Relaxed point defects in PbSr7O8 (Fm-3m)

Each is one defect in a periodic cell, named by the atoms that it adds and removes. Nearby atoms may have rearranged, and its site needn't be the most stable one. Unless it was free, the lattice is the bulk crystal's, which may come from another functional.

One O vacancy (O31Pb4Sr28, charge +2), relaxed in r2SCAN+rVV10:
63
Lattice="0 10.2905 0 -10.2905 0 0 0 0 10.2905" pbc="T T T"
O -2.267 0.001 0.001
Sr -2.547 2.617 0.002
O -0.013 2.561 -0.001
Sr -7.721 2.731 0
O -7.826 5.148 0.001
O -2.583 5.147 -0.001
Sr -0.045 5.146 0.005
Pb -5.086 5.153 0.001
Sr -7.728 7.564 0.001
Sr -2.54 7.677 0.001
O -5.175 10.288 2.443
O -7.735 2.539 2.536
O -0.008 5.144 2.527
O -7.733 7.757 2.537
Sr -2.544 0.004 2.616
O -0.015 0.001 2.569
Sr -5.157 2.569 2.57
O -2.592 2.564 2.561
Sr -0.02 2.576 2.579
Sr -7.727 5.148 2.603
O -5.154 5.145 2.591
Sr -2.582 5.15 2.593
Sr -5.155 7.718 2.573
O -2.589 7.735 2.56
Sr -0.017 7.714 2.576
Sr -7.724 0.002 2.73
O -7.826 0 5.148
Sr -0.044 0.003 5.144
O -0.008 2.521 5.144
Sr -7.728 2.603 5.146
O -5.155 2.601 5.144
Sr -2.582 2.592 5.147
O -7.668 5.145 5.144
Sr -5.148 5.149 5.142
O -2.616 5.143 5.142
Pb -0.044 5.149 5.147
Sr -7.729 7.686 5.146
O -5.155 7.696 5.145
Sr -2.581 7.693 5.146
O -0.009 7.777 5.144
O -2.583 10.288 5.148
Pb -5.085 0.006 5.159
Sr -7.726 0.002 7.563
Sr -2.542 0.004 7.677
O -0.015 0 7.73
Sr -5.155 2.576 7.715
O -2.59 2.563 7.734
Sr -0.018 2.581 7.709
Sr -7.729 5.147 7.686
O -5.155 5.146 7.689
Sr -2.58 5.149 7.693
Sr -5.155 7.713 7.714
O -2.589 7.735 7.732
Sr -0.018 7.708 7.711
O -7.733 2.538 7.756
O -0.007 5.144 7.78
O -7.734 7.757 7.756
O -5.173 10.289 7.816
Pb -10.274 0.012 10.285
O -5.169 2.448 10.286
O -0.012 7.718 10.289
O -5.167 7.823 10.288
Sr -4.842 10.285 10.281

One O vacancy (O31Pb4Sr28, charge +1, atomic moments summing to 0.4 μB), relaxed in r2SCAN+rVV10:
63
Lattice="0 10.2905 0 -10.2905 0 0 0 0 10.2905" pbc="T T T"
O -2.563 0.002 0.001
O -5.16 2.496 0
O -0.003 2.603 0.001
O -7.823 5.146 0.001
O -2.581 5.147 0.003
Sr -0.038 5.145 0
Pb -5.082 5.15 -0.001
Sr -7.719 7.59 -0.001
O -0.003 7.677 0.001
O -5.159 7.784 0.001
O -5.163 0.001 2.497
O -0.007 5.146 2.529
Sr -2.558 0.001 2.584
O -0.004 0.002 2.608
O -7.715 2.558 2.556
Sr -5.141 2.574 2.574
O -2.573 2.569 2.565
Sr 0 2.572 2.575
Sr -7.726 5.146 2.596
O -5.146 5.148 2.602
Sr -2.576 5.146 2.589
O -7.716 7.734 2.556
Sr -5.14 7.719 2.576
O -2.572 7.723 2.566
Sr 0 7.721 2.572
Sr -7.716 0.001 2.702
O -7.825 0.001 5.146
Pb -5.081 0.002 5.149
O -2.582 0.001 5.148
Sr -0.039 0.001 5.144
O -0.006 2.526 5.146
Sr -7.726 2.596 5.144
O -5.146 2.609 5.146
Sr -2.575 2.588 5.142
O -7.662 5.146 5.145
Sr -5.14 5.146 5.141
O -2.608 5.147 5.146
Pb -0.02 5.147 5.142
Sr -7.726 7.697 5.144
O -5.146 7.683 5.146
Sr -2.575 7.705 5.142
O -0.007 7.765 5.146
Sr -7.717 0.002 7.589
Sr -2.557 0.001 7.711
O -0.004 0.002 7.684
O -7.715 2.559 7.733
Sr -5.14 2.576 7.718
O -2.572 2.569 7.72
Sr 0 2.575 7.718
Sr -7.726 5.147 7.696
O -5.146 5.147 7.678
Sr -2.575 5.146 7.707
O -7.715 7.735 7.733
Sr -5.141 7.715 7.716
O -2.573 7.724 7.72
Sr 0 7.718 7.721
O -5.161 0 7.783
O -0.006 5.146 7.766
Pb -10.275 0.007 10.285
Sr -2.56 2.584 10.287
Sr -7.715 2.703 10.289
Sr -2.555 7.711 10.287
Sr -5.025 10.289 10.289

One Sr vacancy (O32Pb4Sr27, charge -2), relaxed in r2SCAN+rVV10:
63
Lattice="0 10.2905 0 -10.2905 0 0 0 0 10.2905" pbc="T T T"
O -7.665 0.014 0.009
Sr -5.143 0.016 0.011
O -2.619 0.014 0.008
O -7.753 5.131 0.013
Pb -5.143 5.111 0.032
O -2.522 5.13 0.014
Sr -7.739 7.716 0.011
Sr -2.543 7.714 0.013
Pb -10.288 0.106 0.097
Sr -7.777 2.568 0.068
Sr -2.507 2.568 0.066
Sr -10.285 5.057 0.084
O -10.286 10.151 2.523
Sr -7.778 0.075 2.564
Sr -2.503 0.074 2.562
O -7.544 2.574 2.568
Sr -5.143 2.574 2.568
O -2.74 2.574 2.568
Sr -7.78 5.074 2.575
Sr -2.503 5.075 2.575
O -5.142 5.161 2.575
O -10.287 5.292 2.611
Sr -10.288 7.722 2.57
O -7.697 7.72 2.567
Sr -5.142 7.719 2.572
O -2.588 7.719 2.568
O -5.14 10.277 2.556
Pb -10.288 5.043 5.044
O -7.758 0.018 5.125
Pb -5.138 0.041 5.099
O -2.528 0.02 5.124
Sr -10.286 0.09 5.051
Sr -7.777 2.579 5.069
Sr -2.506 2.582 5.068
O -7.666 5.135 5.129
Sr -5.143 5.133 5.12
O -2.619 5.137 5.129
O -5.141 7.648 5.143
Sr -7.739 7.725 5.122
Sr -2.544 7.725 5.122
O -10.287 7.861 5.141
O -5.14 2.591 5.154
O -10.287 2.614 5.28
O -10.288 0 7.57
O -5.141 5.148 7.634
Sr -7.738 0.018 7.71
Sr -2.545 0.02 7.71
Sr -10.288 2.573 7.712
O -7.698 2.573 7.713
Sr -5.142 2.573 7.714
O -2.587 2.575 7.714
Sr -7.735 5.129 7.718
Sr -2.545 5.13 7.72
O -7.713 7.719 7.713
Sr -5.146 7.719 7.717
O -2.579 7.72 7.713
Sr -0.001 7.719 7.715
O -5.141 -0.001 7.787
O -10.285 5.146 7.854
O -10.287 2.532 10.145
O -5.142 2.557 10.273
O -10.286 7.575 10.288
O -5.142 7.791 10.289

One Sr vacancy (O32Pb4Sr27, charge -1, atomic moments summing to 0.9 μB), loosely relaxed in r2SCAN+rVV10:
63
Lattice="0 10.2905 0 -10.2905 0 0 0 0 10.2905" pbc="T T T"
O -7.725 0.011 0.005
Sr -5.143 0.011 0.006
O -2.56 0.011 0.004
O -7.775 5.128 0.018
Pb -5.142 5.109 0.033
O -2.503 5.127 0.018
Sr -7.728 7.708 0.01
Sr -2.555 7.706 0.01
O -5.142 7.796 -0.001
Pb -10.289 0.104 0.095
Sr -7.757 2.573 0.067
Sr -2.527 2.573 0.067
Sr -10.286 5.049 0.098
O -10.287 10.165 2.454
O -5.142 10.279 2.545
Sr -7.759 0.073 2.566
Sr -2.524 0.074 2.565
O -7.541 2.572 2.566
Sr -5.142 2.577 2.571
O -2.744 2.573 2.567
Sr -7.764 5.073 2.578
Sr -2.52 5.075 2.578
O -5.142 5.163 2.581
Sr -10.287 7.718 2.575
O -7.703 7.721 2.566
Sr -5.142 7.719 2.574
O -2.58 7.721 2.566
O -10.287 5.283 2.654
Sr -10.287 0.102 5.043
Pb -10.288 5.037 5.037
O -7.78 0.024 5.12
Pb -5.139 0.039 5.099
O -2.507 0.024 5.12
Sr -7.761 2.584 5.068
Sr -2.522 2.584 5.068
O -7.703 5.137 5.131
Sr -5.142 5.135 5.125
O -2.581 5.138 5.131
O -5.141 7.645 5.143
Sr -7.732 7.728 5.124
Sr -2.551 7.727 5.124
O -10.287 7.853 5.142
O -5.142 2.595 5.156
O -10.287 2.657 5.275
O -10.287 -0.001 7.612
O -5.142 5.15 7.634
Sr -7.726 0.014 7.7
Sr -2.557 0.015 7.701
Sr -10.287 2.582 7.709
O -7.704 2.57 7.715
Sr -5.142 2.579 7.713
O -2.58 2.571 7.716
Sr -7.73 5.128 7.72
Sr -2.552 5.128 7.722
Sr -10.289 7.714 7.708
O -7.711 7.718 7.714
Sr -5.143 7.72 7.715
O -2.575 7.718 7.714
O -5.141 0.003 7.793
O -10.286 5.149 7.846
O -10.287 2.461 10.156
O -5.142 2.547 10.274
O -10.286 7.616 10.283

One Pb vacancy (O32Pb3Sr28, charge -2), relaxed in r2SCAN+rVV10:
63
Lattice="0 10.2905 0 -10.2905 0 0 0 0 10.2905" pbc="T T T"
O -7.555 0.001 0
O -2.734 0.001 0.001
O -5.143 2.549 0.003
Sr -2.502 2.504 0
O -7.738 5.148 0.003
O -2.545 5.146 0.001
O 0.001 7.56 0.001
O -5.145 7.743 0.001
Sr -7.787 0.002 2.503
Sr -2.501 0.004 2.503
Sr -10.288 2.504 2.502
O 0 5.147 2.548
Sr -10.286 7.79 2.504
O -5.145 10.289 2.548
O -7.713 2.578 2.57
Sr -5.142 2.556 2.559
O -2.572 2.578 2.573
Sr -7.734 5.148 2.559
O -5.145 5.145 2.621
Sr -2.557 5.148 2.556
O -7.712 7.718 2.572
Sr -5.141 7.733 2.557
O -2.572 7.718 2.571
O -10.289 0.001 2.734
Sr -10.287 0.002 5.142
O -7.738 0 5.145
Pb -5.143 0.005 5.141
O -2.546 -0.001 5.147
O -10.289 2.551 5.143
Sr -7.733 2.556 5.14
O -5.144 2.63 5.148
Sr -2.555 2.555 5.142
O -7.664 5.146 5.148
O -2.625 5.145 5.145
Pb 0.001 5.146 5.142
Sr -5.145 5.15 5.141
Sr -7.735 7.735 5.142
O -5.145 7.67 5.145
Sr -2.556 7.734 5.141
O 0 7.743 5.146
O 0.001 0.001 7.552
O -5.144 0 7.739
O -7.713 2.578 7.71
Sr -5.145 2.556 7.738
O -2.572 2.576 7.714
O -10.289 5.146 7.739
Sr -7.733 5.148 7.738
O -5.143 5.146 7.662
Sr -2.554 5.148 7.736
O -7.713 7.719 7.712
Sr -5.142 7.734 7.736
O -2.573 7.717 7.711
Sr -7.787 0.004 7.788
Sr -2.502 0 7.788
Sr -10.287 2.504 7.787
Sr -10.289 7.788 7.789
Sr -5.144 0.002 10.288
Sr -7.787 2.503 10.285
O 0.001 2.738 10.289
Pb -5.143 5.146 10.286
Sr -10.288 5.15 10.287
Sr -7.788 7.789 10.288
Sr -2.5 7.79 10.286

One interstitial O atom (O33Pb4Sr28, charge -2), relaxed in r2SCAN+rVV10:
65
Lattice="0 10.2905 0 -10.2905 0 0 0 0 10.2905" pbc="T T T"
O -7.539 0 0
Sr -7.678 2.542 0
Pb -5.19 5.19 0.039
O -0.007 7.539 0.003
Sr -7.777 7.77 0.018
Pb -0.151 0.145 0.15
O -1.377 1.372 1.379
O -10.286 5.129 2.47
Sr -10.287 7.667 2.546
Sr -7.674 10.289 2.545
O -5.136 10.28 2.467
Sr -10.28 2.619 2.621
O -7.723 2.587 2.588
Sr -5.175 2.569 2.571
Sr -7.741 5.152 2.579
O -5.205 5.2 2.587
Sr -2.575 5.174 2.573
O -7.68 7.682 2.585
Sr -5.148 7.735 2.58
O -2.585 7.722 2.587
Sr -2.627 10.28 2.622
O -10.038 10.033 2.708
O -2.868 2.865 2.866
O -10.286 2.469 5.133
Sr -5.125 5.124 5.124
Sr -7.721 7.712 5.148
Sr -10.257 10.256 5.098
O -2.469 10.28 5.133
Pb -5.192 0.038 5.194
Sr -7.741 2.576 5.153
O -5.206 2.589 5.202
Sr -2.576 2.57 5.174
O -7.642 5.152 5.156
O -2.592 5.199 5.201
Pb -0.038 5.19 5.193
O -5.16 7.64 5.157
Sr -2.584 7.734 5.151
O -0.003 7.674 5.18
O -7.674 10.286 5.178
O -0.002 10.289 7.535
O -5.161 5.154 7.639
Sr -10.287 2.542 7.673
O -7.681 2.585 7.685
Sr -5.148 2.576 7.737
O -2.584 2.586 7.723
Sr -7.721 5.148 7.717
Sr -2.584 5.151 7.738
O -0.003 5.178 7.674
O -7.723 7.724 7.724
Sr -5.147 7.712 7.717
O -2.586 7.682 7.683
O -5.182 10.286 7.672
Sr -2.547 10.288 7.672
Sr -7.776 0.018 7.772
Sr -0.018 7.77 7.772
O -10.045 2.714 10.04
O -2.713 10.039 10.039
O -5.137 2.47 10.282
Sr -2.624 2.617 10.282
Sr -10.256 5.101 10.256
O -2.473 5.13 10.282
O -7.677 5.177 10.289
O -5.183 7.675 10.289
Sr -2.549 7.67 10.289
Sr -5.101 10.255 10.255

One interstitial O atom (O33Pb4Sr28, charge -1, atomic moments summing to 0.9 μB), loosely relaxed in r2SCAN+rVV10:
65
Lattice="0 10.2905 0 -10.2905 0 0 0 0 10.2905" pbc="T T T"
O -7.652 0.003 0.005
Pb -5.192 5.189 0.017
O -0.008 7.649 0.006
O -5.185 7.688 0
Sr -7.764 7.76 0.012
Pb -0.155 0.148 0.153
O -1.465 1.454 1.465
O -10.272 5.14 2.469
O -5.144 10.268 2.465
Sr -10.212 2.64 2.641
O -7.69 2.581 2.579
Sr -5.173 2.552 2.555
Sr -7.72 5.153 2.581
O -5.164 5.161 2.587
Sr -2.555 5.172 2.556
Sr -10.283 7.682 2.559
O -7.687 7.684 2.583
Sr -5.157 7.715 2.581
O -2.584 7.688 2.578
Sr -2.648 10.207 2.646
Sr -7.684 10.281 2.559
O -10.078 10.078 2.701
O -2.754 2.754 2.752
O -10.271 2.468 5.142
Sr -5.133 5.128 5.124
Sr -7.712 7.708 5.149
Sr -10.261 10.259 5.125
O -2.469 10.268 5.144
Pb -5.196 0.018 5.196
Sr -7.718 2.576 5.152
O -5.163 2.593 5.165
Sr -2.553 2.551 5.17
O -7.65 5.149 5.154
O -2.597 5.16 5.164
Pb -0.023 5.191 5.195
O -5.153 7.645 5.155
O -10.288 7.688 5.184
Sr -2.579 7.714 5.152
O -7.69 10.285 5.183
O -0.003 0 7.643
O -5.153 5.15 7.642
Sr -10.285 2.553 7.688
O -7.689 2.584 7.684
Sr -5.158 2.576 7.72
O -2.583 2.58 7.688
O -10.287 5.18 7.688
Sr -7.711 5.151 7.714
Sr -2.579 5.153 7.721
O -7.724 7.723 7.722
Sr -5.152 7.709 7.715
O -2.585 7.685 7.683
O -5.184 10.286 7.685
Sr -2.556 10.281 7.687
Sr -7.763 0.013 7.763
Sr -0.014 7.758 7.763
O -10.087 2.709 10.085
O -2.713 10.082 10.082
Sr -2.642 2.639 10.211
O -5.144 2.467 10.272
Sr -7.689 2.555 10.28
Sr -10.259 5.131 10.258
O -2.471 5.14 10.273
O -7.691 5.181 10.289
Sr -2.56 7.684 10.278
Sr -5.134 10.256 10.256

One interstitial Sr atom (O32Pb4Sr29, charge +2), loosely relaxed in r2SCAN+rVV10:
65
Lattice="0 10.2905 0 -10.2905 0 0 0 0 10.2905" pbc="T T T"
O -2.752 0.007 0.008
Sr -7.768 2.573 0.014
O -0.015 2.747 0.008
Sr -2.573 7.763 0.002
Sr -1.227 1.219 1.223
O -10.27 5.265 2.481
O -7.732 7.727 2.545
O -5.27 10.265 2.476
Sr -7.766 0.006 2.572
O -7.723 2.599 2.606
Sr -5.183 2.568 2.564
O -2.593 2.591 2.594
Sr -7.686 5.197 2.577
O -5.155 5.151 2.607
Sr -2.572 5.183 2.571
Sr -5.203 7.68 2.583
O -2.604 7.725 2.597
Sr -0.011 7.762 2.578
O -0.013 0.01 2.749
Sr -10.093 2.918 2.916
Sr -2.926 10.092 2.927
O -5.159 2.606 5.148
O -7.681 5.139 5.138
Sr -5.14 5.137 5.14
O -10.28 7.694 5.125
Sr -7.697 7.695 5.124
O -5.14 7.678 5.142
O -7.694 10.279 5.122
Sr -7.687 2.579 5.205
Sr -2.575 2.57 5.188
Pb -10.289 5.221 5.227
O -2.61 5.153 5.153
Sr -2.579 7.681 5.196
Sr -10.278 10.277 5.176
Pb -5.227 10.286 5.229
O -10.271 2.477 5.263
O -2.476 10.267 5.269
Sr -10.273 7.614 7.619
Sr -7.617 10.267 7.615
O -7.729 2.544 7.734
Sr -5.199 2.581 7.677
O -2.601 2.598 7.728
O -10.281 5.121 7.696
Sr -7.698 5.123 7.695
O -5.141 5.14 7.681
Sr -2.581 5.196 7.682
O -7.703 7.696 7.697
Sr -5.129 7.698 7.701
O -2.551 7.725 7.725
O -10.159 10.157 7.686
O -5.124 10.281 7.692
Sr -2.575 0.003 7.765
Sr -0.007 2.573 7.76
Pb -9.894 9.89 9.888
Sr -2.923 2.92 10.095
O -10.157 7.684 10.16
O -7.688 10.157 10.156
O -5.269 2.475 10.263
O -7.698 5.122 10.278
Sr -10.281 5.174 10.281
Pb -5.227 5.222 10.287
O -2.48 5.264 10.269
Sr -7.614 7.615 10.267
O -5.122 7.693 10.284
Sr -5.178 10.276 10.278

One interstitial Sr atom (O32Pb4Sr29, charge +1, atomic moments summing to 0.6 μB), loosely relaxed in r2SCAN+rVV10:
65
Lattice="0 10.2905 0 -10.2905 0 0 0 0 10.2905" pbc="T T T"
O -7.561 0.022 0.025
Sr -7.76 2.563 0.007
Sr -0.005 5.158 0.003
O -0.022 7.556 0.023
Sr -2.564 7.76 0.007
Sr -5.163 10.289 0.003
Sr -1.122 1.118 1.119
O -2.553 2.546 2.548
O -10.279 5.236 2.526
O -7.724 7.717 2.543
O -5.238 10.278 2.524
Sr -7.759 0.005 2.566
O -7.727 2.609 2.612
Sr -5.185 2.576 2.575
Sr -7.694 5.189 2.578
O -5.149 5.15 2.62
Sr -2.575 5.176 2.576
Sr -5.197 7.695 2.577
O -2.615 7.719 2.611
Sr -0.013 7.76 2.566
O -10.288 -0.001 2.758
Sr -10.134 2.882 2.886
Sr -2.885 10.127 2.887
O -5.15 2.618 5.149
O -7.686 5.139 5.14
Sr -5.151 5.143 5.145
O -2.626 5.15 5.149
O -10.284 7.712 5.146
Sr -7.706 7.705 5.12
O -5.14 7.678 5.139
O -7.716 10.284 5.147
O -10.278 2.523 5.237
Sr -7.694 2.577 5.193
Sr -2.574 2.575 5.181
Pb -10.285 5.222 5.226
Sr -2.577 7.695 5.193
Pb -5.228 10.281 5.227
O -2.526 10.278 5.238
Sr -0.004 10.289 5.16
O -0.028 0.026 7.559
Sr -10.264 7.633 7.636
O -7.652 7.644 7.648
Sr -7.637 10.258 7.638
O -7.724 2.541 7.72
Sr -5.197 2.577 7.694
O -2.618 2.611 7.721
O -10.284 5.144 7.713
Sr -7.706 5.115 7.706
O -5.14 5.138 7.682
Sr -2.577 5.19 7.695
Sr -5.123 7.704 7.705
O -2.546 7.718 7.72
O -5.148 10.283 7.712
Sr -2.566 0.005 7.759
Sr -0.012 2.564 7.759
Pb -9.766 9.762 9.761
Sr -2.886 2.884 10.129
O -5.238 2.521 10.279
O -10.286 2.755 10.284
O -7.715 5.144 10.285
Pb -5.225 5.221 10.28
O -2.525 5.236 10.28
Sr -7.636 7.634 10.259
O -5.146 7.711 10.284
O -2.762 10.287 10.284

One interstitial Pb atom (O32Pb5Sr28, charge +4), loosely relaxed in r2SCAN+rVV10:
65
Lattice="0 10.2905 0 -10.2905 0 0 0 0 10.2905" pbc="T T T"
Sr -7.735 2.605 0.001
O -5.121 7.724 -0.001
Sr -2.608 7.732 0
O -2.718 0.137 0.138
O -0.138 2.711 0.14
Pb -1.104 1.099 1.099
O -2.361 2.354 2.354
O -10.286 5.288 2.469
O -7.746 7.744 2.537
O -5.294 10.28 2.466
Sr -7.737 0.005 2.608
O -7.734 2.584 2.58
Sr -5.233 2.563 2.573
O -5.13 5.125 2.584
Sr -7.685 5.202 2.594
Sr -2.569 5.228 2.572
Sr -5.205 7.679 2.595
O -2.584 7.732 2.58
Sr -0.005 7.731 2.609
O -0.14 0.139 2.712
Sr -10.102 2.953 2.956
Sr -2.961 10.099 2.96
O -5.131 2.592 5.134
O -7.679 5.135 5.142
Sr -5.126 5.129 5.121
O -2.59 5.124 5.133
Sr -7.7 7.693 5.123
O -5.142 7.681 5.142
O 0.001 7.727 5.121
O -7.726 10.283 5.121
Sr -7.684 2.586 5.198
Sr -2.57 2.564 5.228
Pb -10.281 5.235 5.232
Sr -2.593 7.678 5.2
Sr -10.286 10.286 5.201
Pb -5.235 10.281 5.233
O -10.285 2.47 5.293
O -2.47 10.28 5.295
Sr -10.275 7.588 7.593
Sr -7.593 10.274 7.592
Sr -2.606 0.005 7.739
O -7.747 2.538 7.742
Sr -5.206 2.587 7.687
O -2.588 2.585 7.729
Sr -0.008 2.603 7.738
O -10.288 5.116 7.722
Sr -7.699 5.126 7.7
O -5.141 5.135 7.677
Sr -2.591 5.204 7.687
O -7.721 7.72 7.72
Sr -5.126 7.692 7.7
O -2.539 7.744 7.742
O -10.178 10.173 7.736
O -5.12 10.283 7.719
Pb -9.834 9.831 9.833
Sr -2.957 2.955 10.097
O -10.179 7.731 10.178
O -7.735 10.175 10.178
O -5.292 2.467 10.286
O -7.727 5.118 10.289
Sr -10.288 5.199 10.283
Pb -5.238 5.234 10.276
O -2.47 5.29 10.287
Sr -7.594 7.588 10.274
Sr -5.203 10.283 10.281

One interstitial Pb atom (O32Pb5Sr28, charge +2), loosely relaxed in r2SCAN+rVV10:
65
Lattice="0 10.2905 0 -10.2905 0 0 0 0 10.2905" pbc="T T T"
Sr -7.753 2.58 0.014
Pb -5.233 5.228 0.005
Sr -2.581 7.752 0.015
Pb -1.15 1.139 1.144
O -10.279 5.273 2.468
O -7.729 7.727 2.547
O -5.281 10.276 2.46
Sr -7.754 0.013 2.581
O -7.747 2.603 2.605
Sr -5.201 2.576 2.577
O -2.639 2.637 2.637
Sr -7.699 5.194 2.59
O -5.168 5.165 2.602
Sr -2.578 5.2 2.577
Sr -5.196 7.695 2.589
O -2.604 7.747 2.606
Sr -0.014 7.749 2.578
O -10.261 10.261 2.751
Sr -10.137 2.931 2.934
Sr -2.944 10.133 2.943
O -7.682 5.147 5.149
Sr -5.142 5.135 5.138
O -10.286 7.687 5.128
Sr -7.701 7.699 5.122
O -5.149 7.677 5.148
O -7.686 10.283 5.13
Pb -5.233 0.004 5.235
Sr -7.699 2.588 5.196
O -5.169 2.604 5.166
Sr -2.58 2.576 5.201
O -2.609 5.165 5.165
Pb -0.01 5.23 5.235
Sr -2.589 7.694 5.197
Sr -10.277 10.277 5.175
O -10.279 2.463 5.276
O -2.461 10.275 5.278
Sr -10.282 7.608 7.61
Sr -7.611 10.275 7.61
O -7.732 2.543 7.729
Sr -5.198 2.591 7.695
O -2.608 2.603 7.747
O -10.283 5.127 7.69
Sr -7.7 5.119 7.701
O -5.148 5.149 7.678
Sr -2.588 5.193 7.696
O -7.709 7.703 7.706
Sr -5.125 7.701 7.702
O -2.55 7.725 7.729
O -10.164 10.161 7.677
O -5.13 10.286 7.683
Sr -2.579 0.011 7.751
Sr -0.017 2.578 7.751
Pb -9.854 9.851 9.846
Sr -2.94 2.939 10.134
O -10.164 7.678 10.163
O -7.68 10.161 10.163
O -5.278 2.457 10.277
O -10.265 2.751 10.264
O -7.688 5.129 10.285
Sr -10.28 5.175 10.282
O -2.462 5.276 10.278
Sr -7.612 7.609 10.279
O -5.131 7.681 10.286
Sr -5.178 10.272 10.276
O -2.757 10.258 10.255

One interstitial Pb atom (O32Pb5Sr28, charge +3, atomic moments summing to 0.9 μB), loosely relaxed in r2SCAN+rVV10:
65
Lattice="0 10.2905 0 -10.2905 0 0 0 0 10.2905" pbc="T T T"
Sr -7.752 2.59 0.011
Sr -2.591 7.746 0.01
O -2.743 0.061 0.06
O -0.064 2.736 0.062
Pb -1.142 1.135 1.138
O -2.494 2.489 2.487
O -10.279 5.286 2.471
O -7.74 7.733 2.545
O -5.289 10.278 2.47
Sr -7.749 0.005 2.588
O -7.73 2.59 2.595
Sr -5.212 2.567 2.568
O -5.14 5.141 2.595
Sr -7.684 5.195 2.589
Sr -2.566 5.208 2.567
Sr -5.204 7.685 2.589
O -2.597 7.727 2.593
Sr -0.013 7.747 2.588
O -0.061 0.064 2.737
Sr -10.102 2.95 2.952
Sr -2.954 10.099 2.954
O -5.144 2.598 5.142
O -7.681 5.142 5.142
Sr -5.138 5.134 5.135
O -2.601 5.138 5.141
O -10.289 7.706 5.122
Sr -7.701 7.699 5.125
O -5.145 7.678 5.142
O -7.707 10.286 5.121
Sr -7.687 2.59 5.201
Sr -2.571 2.564 5.207
Pb 0 5.233 5.238
Sr -2.592 7.681 5.2
Sr -10.282 10.28 5.194
Pb -5.234 10.287 5.237
O -10.281 2.468 5.288
O -2.471 10.275 5.289
Sr -10.273 7.6 7.603
Sr -7.607 10.271 7.602
O -7.736 2.54 7.738
Sr -5.199 2.586 7.685
O -2.594 2.596 7.725
Sr -0.007 2.585 7.748
O -10.289 5.119 7.706
Sr -7.702 5.12 7.698
O -5.146 5.139 7.679
Sr -2.594 5.201 7.686
O -7.71 7.709 7.713
Sr -5.122 7.695 7.699
O -2.542 7.738 7.738
O -10.179 10.171 7.696
O -5.126 10.283 7.704
Sr -2.593 0.011 7.75
Pb -9.848 9.847 9.845
Sr -2.956 2.949 10.098
O -10.176 7.696 10.173
O -7.697 10.174 10.174
O -5.29 2.465 10.279
O -7.707 5.123 10.286
Sr -10.283 5.193 10.283
Pb -5.235 5.231 10.288
O -2.469 5.284 10.279
Sr -7.605 7.604 10.276
O -5.124 7.704 10.286
Sr -5.196 10.278 10.281

One interstitial Pb atom (O32Pb5Sr28, charge +1, atomic moments summing to 0.7 μB), loosely relaxed in r2SCAN+rVV10:
65
Lattice="0 10.2905 0 -10.2905 0 0 0 0 10.2905" pbc="T T T"
O -7.553 0.006 0.01
Sr -5.155 0.008 0.009
O -5.233 2.526 0.018
Sr -7.75 2.574 0.016
O -7.719 5.128 0.007
Pb -5.201 5.198 0.02
O -2.529 5.227 0.018
Sr -0.009 5.154 0.009
Sr -7.574 7.572 0.012
O -0.008 7.552 0.009
O -5.13 7.715 0.007
Sr -2.576 7.742 0.018
Pb -0.897 0.889 0.896
O -5.232 0.015 2.529
O -0.019 5.227 2.53
Sr -7.746 0.015 2.576
O -7.786 2.611 2.612
Sr -5.216 2.606 2.609
Sr -7.729 5.175 2.599
O -5.185 5.182 2.622
Sr -2.609 5.215 2.608
O -7.722 7.717 2.55
Sr -5.18 7.725 2.598
Sr -0.021 7.743 2.576
O -2.617 7.785 2.614
O -2.687 2.685 2.684
Sr -10.268 2.843 2.844
O -10.234 10.231 2.771
Sr -2.848 10.266 2.848
O -7.718 0.005 5.129
Sr -7.716 7.711 5.122
O -0.01 7.716 5.129
Pb -5.201 0.021 5.203
O -2.529 0.015 5.231
Sr -0.008 0.008 5.153
O -0.022 2.529 5.229
Sr -7.732 2.596 5.176
O -5.188 2.626 5.184
Sr -2.612 2.605 5.215
O -7.686 5.153 5.156
Sr -5.156 5.156 5.154
O -2.627 5.181 5.183
Pb -0.021 5.198 5.201
O -5.157 7.685 5.155
Sr -2.6 7.724 5.177
Sr -7.577 0.01 7.574
O -0.014 0.008 7.551
Sr -0.013 7.57 7.573
O -5.132 0.004 7.717
Sr -2.579 0.018 7.746
O -7.719 2.548 7.719
Sr -5.176 2.595 7.728
Sr -0.016 2.572 7.746
Sr -7.716 5.121 7.713
O -0.01 5.127 7.716
O -5.159 5.153 7.684
Sr -2.602 5.177 7.728
O -7.686 7.684 7.686
Sr -5.122 7.709 7.713
O -2.55 7.719 7.72
O -2.613 2.615 7.784
Pb -9.64 9.641 9.637
O -10.241 2.771 10.237
O -2.774 10.231 10.233
Sr -2.848 2.843 10.267
